Relaxed structures from a DFT study of a vacancy of Y in Y2O3 (Ia-3)

They can include metastable forms and reference structures, such as a clean host or a free molecule. Learned potentials proposed many of the starting structures, and made any amorphous part.

A periodic cell (O96Y63, net moment 1 μB), relaxed in HSE06:
159
Lattice="0 -10.5872 -10.5872 10.5872 0 10.5872 -10.5872 -10.5872 0" pbc="T T T"
O -1.634 -11.872 -9.434
O -4.145 -14.329 -9.32
O -6.569 -16.991 -9.007
Y -7.909 -18.595 -7.961
Y -4.957 -15.906 -7.922
Y -2.653 -13.246 -7.936
Y -0.368 -10.587 -7.94
O -6.563 -14.73 -6.896
O -4.025 -11.751 -6.899
O 1.235 -9.436 -6.918
O -1.178 -12.194 -6.559
O -4.093 -17.485 -6.542
O -9.019 -17.128 -6.458
O -6.629 -19.303 -6.407
O -3.693 -14.617 -6.442
O -1.634 -9.302 -6.447
Y -5.297 -13.239 -5.635
Y 0.01 -7.942 -5.648
Y 2.715 -10.219 -5.367
Y -2.643 -16.211 -5.258
Y -7.947 -15.546 -5.295
Y -2.65 -10.93 -5.289
Y 0.014 -13.219 -4.952
Y -5.319 -18.512 -4.937
O -3.657 -19.883 -4.116
O -6.91 -17.122 -4.099
O -1.585 -14.607 -4.136
O 1.586 -11.844 -4.114
O -3.691 -9.306 -4.095
O -1.142 -17.482 -4.016
O -6.459 -14.27 -4.032
O -4.138 -12.188 -4.023
O 1.161 -8.963 -4.031
O -1.186 -6.889 -4.024
O -4.006 -17.015 -3.672
O -9.337 -14.719 -3.7
O 1.281 -14.715 -3.678
O -1.277 -11.736 -3.684
O 4.041 -9.426 -3.65
Y -2.644 -13.252 -2.665
Y 2.64 -13.21 -2.655
Y 0.378 -10.58 -2.685
Y 5.645 -10.573 -2.661
Y 2.647 -7.941 -2.652
Y -2.644 -18.509 -2.628
Y -5.651 -15.881 -2.647
Y -0.327 -15.881 -2.647
Y -7.94 -13.233 -2.641
Y -4.942 -10.601 -2.632
Y -2.647 -7.928 -2.641
Y -0.35 -5.294 -2.647
O -1.277 -20.026 -1.609
O 1.281 -17.046 -1.615
O -4.006 -14.747 -1.621
O -6.546 -11.749 -1.643
O 4.041 -11.75 -1.61
O -1.26 -9.441 -1.618
O 1.25 -6.455 -1.593
O -1.142 -14.28 -1.277
O -9.426 -12.212 -1.262
O 1.18 -12.183 -1.271
O 6.449 -8.987 -1.27
O 4.128 -6.905 -1.261
O -1.186 -3.698 -1.27
O -1.585 -17.155 -1.158
O -6.91 -14.64 -1.194
O 3.686 -14.605 -1.164
O -3.657 -11.879 -1.177
O 6.896 -11.868 -1.198
O 1.599 -9.316 -1.15
O -1.609 -6.574 -1.152
O -4.101 -9.034 -1.128
Y -5.319 -13.25 -0.356
Y 0.014 -18.543 -0.341
Y 5.292 -13.244 -0.349
Y 0.005 -7.938 -0.341
Y -2.549 -10.328 -0.096
Y 2.621 -16.212 0.004
Y -2.643 -15.551 -0.035
Y 2.664 -10.926 -0.004
Y 7.937 -10.245 -0.004
Y 2.64 -5.628 0.002
Y -2.651 -4.972 0.01
Y -7.872 -10.955 0.074
Y 0.052 -13.247 0.315
Y -5.416 -7.889 0.286
Y 5.29 -7.936 0.342
Y 0.01 -2.645 0.355
O -6.959 -9.179 0.974
O -6.629 -12.459 1.114
O -1.534 -11.885 1.118
O 6.894 -6.558 1.149
O 1.62 -14.602 1.161
O -4.093 -14.277 1.249
O 3.694 -9.317 1.161
O -3.689 -6.692 1.191
O 1.568 -4.046 1.165
O 1.134 -17.457 1.253
O 4.151 -12.192 1.266
O -1.246 -9.005 1.274
O 9.409 -8.98 1.266
O 1.149 -6.93 1.279
O -1.254 -14.725 1.587
O 1.285 -11.735 1.608
O 6.562 -9.424 1.606
O 4.024 -6.445 1.603
O -1.291 -4.161 1.607
O 1.235 -1.151 1.625
O -3.738 -10.096 2.216
Y -2.57 -13.304 2.543
Y 2.661 -13.232 2.649
Y -0.337 -10.587 2.647
Y 4.957 -10.587 2.647
Y 2.661 -7.942 2.645
Y 7.935 -7.929 2.643
Y 0.365 -5.273 2.642
Y 5.63 -5.268 2.629
Y 0.365 -15.902 2.652
Y 2.679 -2.58 2.668
Y -2.57 -7.87 2.751
O -3.738 -11.078 3.078
O 1.285 -9.439 3.686
O -1.254 -6.449 3.707
O 9.296 -6.426 3.687
O 4.018 -4.184 3.714
O 1.149 -14.245 4.015
O -1.246 -12.169 4.02
O 4.151 -8.982 4.028
O 6.442 -6.845 4.027
O 1.134 -3.717 4.041
O 3.694 -11.857 4.133
O 1.62 -6.572 4.133
O 6.899 -3.895 4.103
O -1.534 -9.289 4.176
O 3.628 -1.409 4.32
Y 0.052 -7.927 4.979
Y 5.171 -2.698 5.008
Y 2.664 -10.249 5.298
Y 7.936 -5.615 5.284
Y 2.621 -4.962 5.29
Y -2.549 -10.846 5.39
Y 0.005 -13.236 5.635
Y 5.292 -7.931 5.644
O 1.599 -11.858 6.444
O 8.978 -4.013 6.446
O 6.486 -1.553 6.422
O 3.686 -6.57 6.458
O 1.18 -8.991 6.565
O 4.14 -3.707 6.583
O -1.26 -11.733 6.912
O 4.041 -9.425 6.904
O 6.564 -6.445 6.906
Y 2.64 -7.964 7.95
Y 4.94 -5.294 7.941
Y 7.94 -2.659 7.935
Y 0.378 -10.594 7.979
O 6.564 -4.142 8.975
O 4.14 -6.88 9.299
O 1.586 -9.33 9.408

A periodic cell (O96Y63, charge -3), relaxed in HSE06:
159
Lattice="0 -10.5872 -10.5872 10.5872 0 10.5872 -10.5872 -10.5872 0" pbc="T T T"
O -1.612 -11.846 -9.447
O -4.154 -14.269 -9.328
O -6.554 -17.071 -8.888
Y -2.661 -13.22 -7.954
Y -0.349 -10.573 -7.97
Y -7.931 -18.541 -7.944
Y -4.95 -15.884 -7.937
O -6.559 -14.711 -6.89
O -4.034 -11.727 -6.905
O 1.268 -9.448 -6.885
O -4.139 -17.484 -6.558
O -1.167 -12.185 -6.583
O -6.442 -19.589 -6.547
O -3.696 -14.591 -6.46
O -1.597 -9.322 -6.463
O -8.973 -17.161 -6.423
Y -5.308 -13.204 -5.642
Y 0.003 -7.946 -5.641
Y -2.646 -16.214 -5.298
Y -7.936 -15.533 -5.29
Y -2.644 -10.931 -5.29
Y 2.647 -10.245 -5.293
Y -5.293 -18.528 -4.95
Y -0.005 -13.235 -4.96
O -3.702 -19.907 -4.153
O -1.624 -14.585 -4.157
O -6.901 -17.155 -4.131
O 1.586 -11.842 -4.145
O -3.595 -9.327 -4.103
O -1.177 -17.464 -4.04
O -6.433 -14.289 -4.025
O -4.115 -12.21 -4.029
O 1.162 -8.98 -4.019
O -1.131 -6.909 -4.013
O -4.039 -17.029 -3.707
O -9.307 -14.751 -3.678
O 1.253 -14.704 -3.71
O -1.265 -11.742 -3.69
O 4.02 -9.426 -3.686
Y -2.642 -18.518 -2.66
Y 2.633 -13.239 -2.656
Y -4.956 -10.584 -2.665
Y 5.642 -10.585 -2.651
Y -5.636 -15.881 -2.646
Y -0.338 -15.885 -2.627
Y -7.927 -13.23 -2.637
Y -2.647 -13.234 -2.646
Y 0.343 -10.588 -2.646
Y -2.651 -7.95 -2.633
Y 2.647 -7.941 -2.646
Y -0.348 -5.297 -2.641
O -1.332 -20.003 -1.641
O -4.028 -14.726 -1.602
O -6.546 -11.765 -1.583
O 4.014 -11.718 -1.614
O -1.254 -9.44 -1.585
O 1.274 -6.456 -1.607
O 1.109 -16.809 -1.376
O -1.178 -14.258 -1.263
O -9.397 -12.286 -1.26
O 1.14 -12.18 -1.267
O -4.116 -9.004 -1.252
O 6.424 -8.973 -1.279
O 4.132 -6.901 -1.274
O -1.17 -3.697 -1.265
O -1.699 -17.142 -1.189
O 3.652 -14.549 -1.171
O 6.891 -11.845 -1.165
O 1.608 -9.313 -1.161
O -6.879 -14.627 -1.147
O -3.669 -11.884 -1.136
O -1.592 -6.561 -1.139
Y 0.048 -18.493 -0.368
Y 5.275 -13.237 -0.374
Y -5.289 -13.234 -0.332
Y 0 -7.941 -0.342
Y 2.682 -16.25 -0.047
Y -2.649 -15.537 -0.002
Y -7.959 -10.925 -0.003
Y 2.642 -10.936 -0.002
Y -2.648 -10.255 0.005
Y 7.943 -10.213 -0.018
Y 2.647 -5.637 0.001
Y -2.677 -4.945 -0.014
Y 0.015 -13.265 0.349
Y -5.297 -7.922 0.339
Y 5.291 -7.936 0.349
Y 0.003 -2.65 0.345
O 3.679 -9.307 1.131
O 1.622 -14.616 1.186
O -1.598 -11.878 1.168
O -6.877 -9.335 1.178
O -3.671 -6.558 1.179
O 6.891 -6.56 1.171
O 1.603 -4.028 1.156
O 1.172 -17.523 1.333
O -4.126 -14.283 1.291
O -6.43 -12.212 1.297
O 4.128 -12.185 1.258
O -1.155 -8.984 1.266
O 9.402 -8.966 1.266
O 1.148 -6.88 1.255
O -1.259 -14.741 1.613
O 1.266 -11.757 1.598
O -3.997 -9.451 1.625
O 6.551 -9.421 1.598
O 4.026 -6.433 1.593
O -1.29 -4.127 1.598
O 1.264 -1.179 1.624
Y 0.374 -15.9 2.645
Y 2.647 -13.234 2.647
Y -5.626 -10.592 2.647
Y -0.344 -10.585 2.645
Y 4.919 -10.569 2.65
Y -2.647 -7.941 2.647
Y 7.941 -7.941 2.647
Y 0.333 -5.289 2.648
Y 2.647 -2.647 2.647
Y -2.632 -13.249 2.662
Y 2.637 -7.927 2.652
Y 5.643 -5.308 2.678
O 1.261 -9.398 3.596
O -4.003 -11.755 3.697
O 9.33 -6.46 3.697
O -1.296 -6.43 3.67
O 4.03 -4.115 3.671
O 1.166 -14.283 4.037
O -1.14 -12.2 4.035
O 4.122 -8.946 3.962
O 6.479 -6.916 4.029
O 1.136 -3.669 3.998
O 3.672 -11.853 4.109
O -1.623 -9.324 4.116
O 1.583 -6.547 4.117
O 3.691 -1.266 4.14
O 6.906 -4.035 4.154
Y 0.004 -7.96 4.957
Y 5.291 -2.645 4.951
Y -2.616 -10.936 5.309
Y 2.612 -10.219 5.342
Y 7.938 -5.668 5.313
Y 2.666 -4.956 5.298
Y 0.019 -13.232 5.669
Y 5.246 -7.975 5.663
O 3.917 -6.403 6.222
O 0.928 -9.211 6.403
O 1.642 -11.92 6.466
O 8.99 -4.037 6.46
O 4.104 -3.595 6.555
O 6.464 -1.597 6.56
O 4.185 -9.66 6.671
O -1.265 -11.773 6.916
O 6.626 -6.466 6.936
Y 4.925 -5.342 7.907
Y 7.941 -2.647 7.941
Y 0.369 -10.54 7.976
O 6.559 -4.109 8.966
O 4.366 -6.671 9.479
O 1.377 -9.479 9.66

A periodic cell (O96Y63, net moment 1 μB), relaxed in DD-r2SCAN (26.7% exact exchange):
159
Lattice="0 -10.5661 -10.5661 10.5661 0 10.5661 -10.5661 -10.5661 0" pbc="T T T"
O -1.635 -11.849 -9.414
O -4.14 -14.3 -9.3
O -6.558 -16.958 -8.988
Y -7.898 -18.556 -7.946
Y -4.952 -15.875 -7.904
Y -2.651 -13.22 -7.919
Y -0.37 -10.566 -7.924
O -6.553 -14.7 -6.882
O -4.02 -11.727 -6.885
O 1.227 -9.416 -6.903
O -4.087 -17.45 -6.528
O -1.179 -12.17 -6.545
O -6.615 -19.267 -6.397
O -9.002 -17.095 -6.447
O -3.688 -14.588 -6.428
O -1.635 -9.283 -6.434
Y -5.29 -13.212 -5.622
Y 0.006 -7.925 -5.635
Y 2.705 -10.2 -5.355
Y -7.934 -15.517 -5.285
Y -2.649 -10.906 -5.278
Y -2.639 -16.177 -5.248
Y -5.31 -18.475 -4.929
Y 0.012 -13.191 -4.943
O -3.653 -19.843 -4.108
O -6.899 -17.088 -4.091
O -1.583 -14.578 -4.127
O 1.582 -11.818 -4.107
O -3.687 -9.288 -4.087
O -1.142 -17.448 -4.007
O -6.449 -14.241 -4.024
O -4.133 -12.164 -4.015
O 1.156 -8.943 -4.022
O -1.187 -6.876 -4.016
O -4.001 -16.981 -3.664
O -9.321 -14.691 -3.693
O 1.276 -14.685 -3.67
O -1.277 -11.712 -3.675
O 4.029 -9.407 -3.642
Y -2.641 -13.226 -2.659
Y 2.634 -13.183 -2.652
Y 0.372 -10.558 -2.678
Y 5.629 -10.553 -2.656
Y -2.641 -18.472 -2.623
Y -5.64 -15.849 -2.641
Y -0.326 -15.849 -2.641
Y -7.928 -13.208 -2.635
Y -4.938 -10.579 -2.626
Y -2.645 -7.913 -2.634
Y 2.639 -7.924 -2.647
Y -0.351 -5.283 -2.641
O -1.277 -19.986 -1.607
O 1.276 -17.014 -1.612
O -4.001 -14.717 -1.618
O -6.537 -11.725 -1.64
O 4.031 -11.726 -1.606
O -1.261 -9.421 -1.613
O 1.245 -6.442 -1.589
O -1.142 -14.25 -1.274
O -9.41 -12.189 -1.26
O 1.175 -12.158 -1.269
O 6.433 -8.968 -1.267
O 4.117 -6.891 -1.258
O -1.187 -3.69 -1.266
O -1.583 -17.12 -1.155
O -6.899 -14.61 -1.191
O 3.675 -14.576 -1.162
O -3.653 -11.855 -1.174
O 6.88 -11.844 -1.195
O 1.592 -9.297 -1.147
O -4.096 -9.015 -1.126
O -1.609 -6.561 -1.149
Y -5.31 -13.223 -0.353
Y 0.012 -18.507 -0.339
Y 5.279 -13.218 -0.346
Y 0.001 -7.923 -0.337
Y -2.549 -10.309 -0.092
Y 2.615 -16.179 0.003
Y -2.639 -15.521 -0.034
Y 2.656 -10.902 -0.004
Y 7.918 -10.226 -0.004
Y 2.632 -5.615 0.003
Y -2.65 -4.965 0.011
Y -7.861 -10.932 0.073
Y 0.05 -13.221 0.313
Y -5.405 -7.876 0.289
Y 5.277 -7.92 0.34
Y 0.006 -2.641 0.353
O -6.951 -9.16 0.971
O -6.615 -12.431 1.115
O -1.535 -11.86 1.118
O 6.878 -6.544 1.146
O 1.615 -14.573 1.159
O -4.087 -14.248 1.246
O 3.684 -9.298 1.159
O -3.683 -6.678 1.189
O 1.564 -4.037 1.165
O 1.13 -17.424 1.251
O 4.14 -12.168 1.264
O -1.247 -8.987 1.272
O 9.387 -8.962 1.263
O 1.144 -6.915 1.278
O -1.253 -14.695 1.583
O 1.279 -11.712 1.605
O 6.546 -9.405 1.603
O 4.013 -6.432 1.6
O -1.291 -4.154 1.605
O 1.227 -1.15 1.621
O -3.731 -10.078 2.212
Y -2.568 -13.275 2.54
Y 0.36 -15.869 2.645
Y 2.653 -13.206 2.644
Y -0.336 -10.566 2.642
Y 4.945 -10.566 2.642
Y 2.653 -7.926 2.64
Y 7.916 -7.912 2.637
Y 0.36 -5.263 2.639
Y 5.614 -5.257 2.622
Y -2.568 -7.857 2.744
Y 2.668 -2.576 2.663
O -3.731 -11.054 3.072
O 1.279 -9.42 3.679
O -1.253 -6.437 3.701
O 9.275 -6.412 3.679
O 4.008 -4.175 3.706
O 1.144 -14.217 4.006
O -1.247 -12.145 4.013
O 4.14 -8.964 4.02
O 6.426 -6.832 4.018
O 1.13 -3.708 4.034
O 3.684 -11.834 4.125
O 1.615 -6.559 4.125
O 6.883 -3.888 4.095
O -1.535 -9.272 4.166
O 3.615 -1.406 4.313
Y 0.05 -7.911 4.971
Y 5.161 -2.69 4.996
Y 2.656 -10.23 5.288
Y 7.916 -5.601 5.274
Y 2.615 -4.953 5.281
Y -2.549 -10.823 5.376
Y 0.001 -13.209 5.621
Y 5.279 -7.914 5.63
O 1.592 -11.835 6.431
O 3.675 -6.557 6.446
O 8.957 -4.005 6.433
O 6.47 -1.551 6.41
O 1.175 -8.974 6.553
O 4.131 -3.699 6.569
O -1.261 -11.711 6.897
O 4.031 -9.406 6.89
O 6.548 -6.432 6.892
Y 2.634 -7.949 7.936
Y 4.929 -5.283 7.925
Y 7.921 -2.653 7.918
Y 0.372 -10.574 7.962
O 6.548 -4.134 8.958
O 4.131 -6.867 9.281
O 1.582 -9.314 9.391

A periodic cell (O96Y63, charge -3), relaxed in DD-r2SCAN (26.7% exact exchange):
159
Lattice="0 -10.5661 -10.5661 10.5661 0 10.5661 -10.5661 -10.5661 0" pbc="T T T"
O -1.61 -11.822 -9.429
O -4.147 -14.24 -9.31
O -6.542 -17.038 -8.87
Y -0.347 -10.551 -7.956
Y -7.917 -18.507 -7.928
Y -4.943 -15.851 -7.922
Y -2.658 -13.192 -7.94
O -6.547 -14.681 -6.877
O -4.028 -11.703 -6.892
O 1.264 -9.429 -6.871
O -1.166 -12.16 -6.571
O -6.43 -19.55 -6.534
O -4.132 -17.449 -6.546
O -1.595 -9.303 -6.451
O -8.955 -17.128 -6.41
O -3.69 -14.56 -6.448
Y -5.299 -13.176 -5.628
Y 0.002 -7.93 -5.628
Y -2.643 -16.179 -5.288
Y -7.92 -15.504 -5.28
Y -2.64 -10.907 -5.28
Y 2.641 -10.226 -5.282
Y -0.007 -13.206 -4.953
Y -5.284 -18.49 -4.943
O -3.695 -19.868 -4.146
O -6.888 -17.121 -4.123
O -1.623 -14.555 -4.149
O 1.582 -11.818 -4.136
O -3.589 -9.307 -4.094
O -1.178 -17.428 -4.035
O -6.42 -14.26 -4.018
O -4.107 -12.185 -4.021
O 1.159 -8.962 -4.011
O -1.129 -6.895 -4.004
O -4.032 -16.995 -3.7
O -9.288 -14.721 -3.67
O 1.247 -14.672 -3.704
O -1.264 -11.718 -3.683
O 4.011 -9.406 -3.678
Y -2.638 -18.483 -2.657
Y -4.947 -10.563 -2.656
Y -0.338 -15.852 -2.626
Y -5.624 -15.85 -2.641
Y -7.909 -13.203 -2.633
Y -2.642 -13.208 -2.641
Y 2.625 -13.212 -2.649
Y 0.339 -10.566 -2.641
Y 5.628 -10.564 -2.646
Y -2.647 -7.933 -2.625
Y 2.641 -7.925 -2.641
Y -0.346 -5.285 -2.636
O -1.329 -19.963 -1.638
O -4.021 -14.697 -1.599
O -6.531 -11.743 -1.578
O 4.004 -11.694 -1.612
O -1.252 -9.42 -1.582
O 1.271 -6.443 -1.604
O 1.106 -16.772 -1.375
O -1.177 -14.23 -1.261
O -9.378 -12.261 -1.258
O 1.136 -12.155 -1.264
O 6.41 -8.954 -1.278
O 4.123 -6.887 -1.271
O -1.169 -3.689 -1.263
O -1.696 -17.108 -1.188
O 3.644 -14.52 -1.168
O 6.877 -11.821 -1.163
O 1.604 -9.295 -1.159
O -4.106 -8.987 -1.247
O -6.866 -14.598 -1.146
O -3.662 -11.86 -1.133
O -1.589 -6.548 -1.136
Y 0.045 -18.455 -0.368
Y 5.263 -13.21 -0.372
Y -5.278 -13.209 -0.329
Y 0 -7.925 -0.339
Y 2.677 -16.218 -0.045
Y -2.644 -15.509 -0.002
Y -7.941 -10.903 -0.002
Y 2.636 -10.911 -0.002
Y -2.641 -10.236 0.006
Y 7.926 -10.194 -0.019
Y 2.641 -5.623 0
Y -2.674 -4.937 -0.015
Y 0.015 -13.24 0.346
Y -5.287 -7.909 0.338
Y 5.28 -7.919 0.346
Y 0.001 -2.644 0.341
O 3.67 -9.287 1.129
O 1.619 -14.588 1.183
O -1.595 -11.855 1.166
O -6.863 -9.318 1.178
O -3.664 -6.545 1.177
O 6.877 -6.546 1.169
O 1.599 -4.02 1.153
O 1.168 -17.488 1.329
O -4.118 -14.255 1.289
O -6.417 -12.188 1.295
O 4.119 -12.16 1.255
O -1.153 -8.966 1.264
O 9.383 -8.946 1.262
O 1.146 -6.865 1.252
O -1.257 -14.712 1.61
O 1.262 -11.734 1.595
O -3.99 -9.433 1.623
O 6.537 -9.402 1.595
O 4.018 -6.42 1.589
O -1.289 -4.118 1.594
O 1.261 -1.176 1.62
Y 0.371 -15.869 2.64
Y 2.641 -13.208 2.642
Y -5.613 -10.572 2.643
Y -0.341 -10.564 2.64
Y 4.91 -10.546 2.645
Y -2.642 -7.925 2.642
Y 2.633 -7.909 2.646
Y 7.924 -7.925 2.642
Y 0.329 -5.277 2.641
Y 2.641 -2.642 2.642
Y -2.627 -13.223 2.658
Y 5.628 -5.298 2.674
O 1.258 -9.377 3.588
O -3.995 -11.732 3.69
O -1.295 -6.417 3.661
O 9.311 -6.447 3.69
O 4.021 -4.107 3.664
O 1.163 -14.255 4.029
O -1.137 -12.176 4.028
O 4.113 -8.927 3.955
O 6.465 -6.903 4.022
O 1.133 -3.661 3.99
O 3.662 -11.827 4.101
O -1.62 -9.304 4.107
O 1.578 -6.531 4.106
O 6.892 -4.027 4.147
O 3.683 -1.263 4.131
Y 0.002 -7.94 4.947
Y 5.28 -2.64 4.943
Y -2.61 -10.912 5.299
Y 2.605 -10.197 5.329
Y 7.922 -5.655 5.303
Y 2.656 -4.946 5.287
Y 0.019 -13.205 5.656
Y 5.237 -7.96 5.652
O 3.907 -6.39 6.207
O 0.922 -9.191 6.39
O 8.971 -4.028 6.447
O 1.638 -11.895 6.453
O 4.094 -3.588 6.542
O 6.45 -1.594 6.547
O 4.176 -9.643 6.659
O -1.262 -11.749 6.904
O 6.611 -6.452 6.922
Y 4.913 -5.329 7.889
Y 7.924 -2.642 7.925
Y 0.368 -10.52 7.961
O 6.544 -4.1 8.947
O 4.359 -6.659 9.46
O 1.375 -9.459 9.644

A periodic cell (O96Y63, net moment 1 μB), relaxed in r2SCAN:
159
Lattice="0 -10.6089 -10.6089 10.6089 0 10.6089 -10.6089 -10.6089 0" pbc="T T T"
O -1.641 -11.899 -9.454
O -4.159 -14.358 -9.336
O -6.588 -17.026 -9.023
Y -7.929 -18.632 -7.977
Y -2.662 -13.273 -7.951
Y -0.37 -10.609 -7.956
Y -4.973 -15.939 -7.937
O -6.582 -14.761 -6.91
O -4.035 -11.773 -6.913
O 1.235 -9.456 -6.931
O -4.108 -17.52 -6.554
O -1.182 -12.219 -6.574
O -9.039 -17.167 -6.471
O -3.703 -14.645 -6.452
O -1.641 -9.319 -6.458
O -6.638 -19.347 -6.426
Y 0.006 -7.957 -5.657
Y -5.311 -13.266 -5.644
Y 2.717 -10.24 -5.377
Y -2.651 -16.241 -5.269
Y -7.967 -15.581 -5.307
Y -2.659 -10.949 -5.299
Y 0.012 -13.245 -4.964
Y -5.332 -18.549 -4.948
O -3.668 -19.921 -4.127
O -6.928 -17.159 -4.11
O -1.589 -14.635 -4.146
O 1.589 -11.868 -4.127
O -3.701 -9.324 -4.105
O -1.145 -17.519 -4.021
O -6.474 -14.299 -4.038
O -4.152 -12.213 -4.029
O 1.159 -8.98 -4.038
O -1.19 -6.904 -4.03
O -4.015 -17.048 -3.678
O -9.358 -14.752 -3.708
O 1.284 -14.746 -3.685
O -1.284 -11.757 -3.691
O 4.043 -9.446 -3.657
Y -5.663 -15.913 -2.652
Y -0.326 -15.913 -2.652
Y -2.651 -13.279 -2.67
Y 2.644 -13.236 -2.662
Y 0.372 -10.601 -2.689
Y 5.651 -10.595 -2.667
Y 2.649 -7.957 -2.657
Y -0.352 -5.304 -2.652
Y -2.651 -18.547 -2.633
Y -7.96 -13.261 -2.647
Y -4.958 -10.622 -2.637
Y -2.656 -7.945 -2.645
O -1.284 -20.07 -1.613
O 1.284 -17.08 -1.619
O -4.015 -14.779 -1.625
O -6.566 -11.771 -1.646
O 4.045 -11.771 -1.613
O -1.268 -9.462 -1.619
O 1.251 -6.466 -1.595
O -1.145 -14.308 -1.282
O -9.45 -12.238 -1.266
O 1.178 -12.208 -1.277
O 6.457 -9.004 -1.274
O 4.135 -6.919 -1.266
O -1.19 -3.705 -1.273
O -1.589 -17.192 -1.157
O -6.928 -14.667 -1.193
O 3.69 -14.633 -1.165
O -3.668 -11.906 -1.177
O 6.908 -11.894 -1.198
O 1.599 -9.333 -1.15
O -1.616 -6.59 -1.152
O -4.114 -9.052 -1.134
Y -5.332 -13.277 -0.355
Y 0.012 -18.582 -0.339
Y 5.301 -13.271 -0.347
Y 0.001 -7.955 -0.338
Y -2.562 -10.351 -0.09
Y 2.625 -16.244 0.004
Y -2.651 -15.585 -0.034
Y 2.666 -10.946 -0.004
Y 7.95 -10.269 -0.004
Y 2.642 -5.637 0.003
Y -2.661 -4.986 0.011
Y -7.892 -10.977 0.074
Y 0.049 -13.274 0.313
Y 5.298 -7.952 0.34
Y -5.425 -7.909 0.29
Y 0.006 -2.652 0.354
O -6.975 -9.202 0.98
O -6.638 -12.479 1.123
O -1.539 -11.91 1.119
O 6.905 -6.573 1.149
O 1.621 -14.631 1.162
O 3.698 -9.334 1.162
O -3.697 -6.706 1.192
O 1.57 -4.051 1.167
O 1.132 -17.494 1.258
O -4.108 -14.307 1.251
O 4.159 -12.218 1.271
O -1.25 -9.022 1.28
O 9.427 -8.998 1.27
O 1.146 -6.944 1.285
O -1.261 -14.756 1.589
O 1.287 -11.757 1.612
O 6.574 -9.445 1.609
O 4.027 -6.456 1.607
O -1.298 -4.172 1.612
O 1.235 -1.153 1.628
O -3.738 -10.106 2.215
Y -2.582 -13.328 2.548
Y 7.947 -7.945 2.648
Y 0.359 -5.285 2.649
Y 5.636 -5.279 2.633
Y 0.359 -15.933 2.657
Y 2.663 -13.259 2.655
Y -0.338 -10.609 2.653
Y 4.966 -10.609 2.653
Y 2.663 -7.958 2.651
Y 2.68 -2.586 2.674
Y -2.582 -7.89 2.758
O -3.738 -11.112 3.09
O 1.287 -9.461 3.694
O -1.261 -6.461 3.717
O 9.311 -6.437 3.694
O 4.021 -4.192 3.72
O 1.146 -14.274 4.021
O -1.25 -12.195 4.026
O 4.159 -9 4.034
O 6.45 -6.86 4.032
O 1.132 -3.724 4.048
O 3.698 -11.884 4.144
O 1.621 -6.587 4.143
O 6.912 -3.903 4.114
O -1.539 -9.308 4.186
O 3.634 -1.407 4.326
Y 0.049 -7.944 4.993
Y 5.184 -2.7 5.016
Y 2.666 -10.272 5.31
Y 7.948 -5.622 5.294
Y 2.625 -4.974 5.301
Y -2.562 -10.867 5.396
Y 0.001 -13.263 5.643
Y 5.301 -7.947 5.652
O 6.495 -1.557 6.44
O 1.599 -11.885 6.456
O 3.69 -6.585 6.471
O 8.993 -4.019 6.457
O 1.178 -9.01 6.583
O 4.15 -3.712 6.595
O -1.268 -11.756 6.925
O 4.045 -9.446 6.918
O 6.576 -6.456 6.92
Y 0.372 -10.616 7.995
Y 2.644 -7.982 7.968
Y 4.95 -5.304 7.957
Y 7.952 -2.664 7.95
O 6.576 -4.153 8.994
O 4.15 -6.896 9.319
O 1.589 -9.35 9.432
